Relaxed point defects in NiN36B36 (P3m1)

Each is one defect in a periodic cell, named by the atoms that it adds and removes. Nearby atoms may have rearranged, and its site needn't be the most stable one. Unless it was free, the lattice is the bulk crystal's, which may come from another functional.

One B vacancy (B107N108Ni3, net moment 1 μB), relaxed in r2SCAN+rVV10:
218
Lattice="-11.2649 -6.5038 0 22.5299 0 0 11.2649 6.5038 13.4351" pbc="T T T"
B -8.67 -5.108 1.815
B -6.168 -5.111 1.808
B 3.842 -5.087 1.795
B 6.348 -5.105 1.836
B 11.351 -5.087 1.817
N -7.419 -4.388 1.804
N -4.917 -4.389 1.813
N 2.583 -4.382 1.836
N 5.1 -4.378 1.825
N 12.61 -4.382 1.839
B -4.916 -2.945 1.799
B -2.419 -2.945 1.825
B 0.085 -2.945 1.836
B 2.59 -2.94 1.813
B 5.096 -2.936 1.825
B 15.108 -2.945 1.815
N -3.668 -2.219 1.796
N -1.168 -2.227 1.825
N 1.338 -2.224 1.811
N 3.843 -2.218 1.796
N 13.855 -2.226 1.839
N 16.362 -2.226 1.798
B -1.183 -0.784 1.795
B 1.356 -0.783 1.784
B 3.847 -0.774 1.799
B 13.836 -0.783 1.817
B 16.376 -0.783 1.784
B 18.861 -0.773 1.813
N 5.097 -0.051 1.813
N 2.598 -0.049 1.798
N 17.615 -0.047 1.811
N 20.106 -0.046 1.836
B -3.668 -5.105 1.861
B -1.166 -5.108 1.9
B 1.333 -5.108 1.866
B 8.845 -5.105 1.866
N -2.417 -4.39 1.862
N 0.083 -4.388 1.866
N 7.597 -4.382 1.866
N 10.094 -4.379 1.883
B 7.596 -2.94 1.9
B 10.1 -2.938 1.922
B 12.604 -2.941 1.86
N 6.348 -2.215 1.862
N 11.351 -2.218 1.903
B 6.342 -0.774 1.861
B 11.35 -0.774 1.922
N 0.087 -0.05 1.853
N 7.598 -0.051 1.894
N 15.107 -0.051 1.853
N 12.594 -0.049 1.883
N 8.848 -2.217 1.963
B 8.85 -0.774 1.969
N 10.099 -0.05 1.963
B -6.233 -3.628 5.082
B -3.73 -3.627 5.094
B -1.226 -3.627 5.1
B 1.277 -3.628 5.087
B 3.78 -3.628 5.081
B 6.283 -3.628 5.1
B 8.787 -3.628 5.118
B 11.291 -3.628 5.109
B 13.794 -3.628 5.088
N -4.981 -2.905 5.076
N -2.478 -2.905 5.086
N 0.025 -2.905 5.082
N 2.528 -2.905 5.073
N 5.032 -2.905 5.086
N 7.535 -2.905 5.116
N 10.039 -2.905 5.124
N 12.542 -2.905 5.1
N 15.046 -2.906 5.077
B -2.478 -1.46 5.081
B 0.025 -1.46 5.077
B 2.529 -1.46 5.074
B 5.032 -1.46 5.094
B 7.535 -1.46 5.126
B 10.039 -1.46 5.135
B 12.542 -1.46 5.109
B 15.045 -1.46 5.08
B 17.549 -1.46 5.074
N -1.226 -0.737 5.073
N 1.277 -0.737 5.066
N 3.78 -0.738 5.076
N 6.284 -0.737 5.107
N 8.787 -0.737 5.132
N 11.29 -0.737 5.124
N 13.794 -0.738 5.086
N 16.297 -0.737 5.066
N 18.8 -0.737 5.073
B 1.277 0.708 5.08
B 3.781 0.708 5.082
B 6.284 0.708 5.104
B 8.787 0.708 5.126
B 11.29 0.708 5.118
B 13.793 0.708 5.089
B 16.297 0.708 5.077
B 18.8 0.708 5.087
B 21.303 0.708 5.089
N 2.529 1.431 5.077
N 5.032 1.43 5.084
N 7.535 1.431 5.107
N 10.039 1.431 5.116
N 12.542 1.431 5.095
N 15.045 1.43 5.073
N 17.548 1.431 5.082
N 20.052 1.431 5.095
N 22.555 1.431 5.086
B -1.287 -2.148 8.326
B 1.217 -2.148 8.316
B 3.721 -2.148 8.327
B 13.732 -2.148 8.333
B 16.237 -2.148 8.32
B 18.74 -2.148 8.327
N -0.035 -1.425 8.311
N 2.469 -1.425 8.311
N 4.972 -1.426 8.35
N 14.985 -1.425 8.317
N 17.488 -1.425 8.311
N 19.991 -1.425 8.315
B 2.469 0.02 8.32
B 14.985 0.02 8.316
B 17.489 0.02 8.316
B 19.991 0.021 8.323
B 22.495 0.021 8.316
N 3.721 0.742 8.327
N 13.733 0.742 8.327
N 16.236 0.743 8.311
N 18.74 0.743 8.319
N 21.243 0.743 8.327
N 23.747 0.743 8.317
B 11.229 2.187 8.35
B 13.733 2.188 8.323
B 16.237 2.189 8.326
B 18.74 2.189 8.35
B 23.746 2.189 8.333
B 26.251 2.188 8.328
N 7.475 2.911 8.35
N 9.978 2.911 8.344
N 12.481 2.911 8.319
N 14.985 2.911 8.315
N 17.488 2.911 8.344
N 24.999 2.911 8.323
N 27.502 2.91 8.327
B 6.224 -2.148 8.373
B 8.727 -2.147 8.404
B 11.229 -2.147 8.376
N 7.475 -1.426 8.402
N 9.979 -1.425 8.404
N 12.482 -1.425 8.351
B 4.973 0.02 8.357
B 7.476 0.02 8.406
B 9.978 0.02 8.404
B 12.48 0.02 8.355
N 6.224 0.742 8.376
N 8.727 0.743 8.402
N 11.23 0.743 8.369
B 6.224 2.187 8.357
B 8.727 2.187 8.373
B 21.243 2.19 8.355
N 19.992 2.911 8.369
N 22.495 2.911 8.351
B 1.174 -0.671 11.525
B 3.654 -0.662 11.543
B 16.188 -0.681 11.525
B 18.675 -0.674 11.509
B 21.16 -0.681 11.531
N 17.427 0.047 11.479
N 19.921 0.048 11.504
N 2.409 0.067 11.5
N 14.923 0.059 11.488
N 22.43 0.054 11.488
B 12.424 1.513 11.538
B 14.925 1.527 11.531
B 17.421 1.489 11.507
B 19.922 1.492 11.538
B 24.932 1.512 11.517
N 13.674 2.235 11.504
N 16.178 2.229 11.523
N 23.681 2.234 11.537
N 26.181 2.228 11.527
B 11.176 3.68 11.507
B 13.676 3.676 11.509
B 26.177 3.668 11.517
B 28.685 3.67 11.543
N 9.914 4.387 11.523
N 12.428 4.396 11.479
N 24.925 4.39 11.537
N 27.431 4.384 11.5
B 13.653 -0.672 11.55
N 4.892 0.061 11.59
N 12.429 0.068 11.562
B 4.903 1.505 11.571
B 22.429 1.52 11.55
N 6.148 2.237 11.59
N 18.662 2.193 11.552
N 21.176 2.21 11.562
N 11.187 2.253 11.552
B 8.661 3.663 11.596
B 16.178 3.676 11.596
B 23.664 3.681 11.605
N 14.923 4.397 11.552
N 29.938 4.39 11.552
N 8.667 2.234 11.732
N 17.419 4.384 11.732
B 6.138 -0.666 11.764
B 11.177 -0.64 11.792
B 7.401 1.521 11.764
B 9.95 1.533 11.78
B 18.667 3.624 11.78
B 21.163 3.648 11.792
N 22.421 4.399 11.758
N 7.293 0.125 11.988
N 10.047 0.163 12.067
N 19.903 4.225 12.067
Ni 19.903 5.853 12.869
Ni 15.014 0.005 13.392
Ni 22.522 0.002 13.392
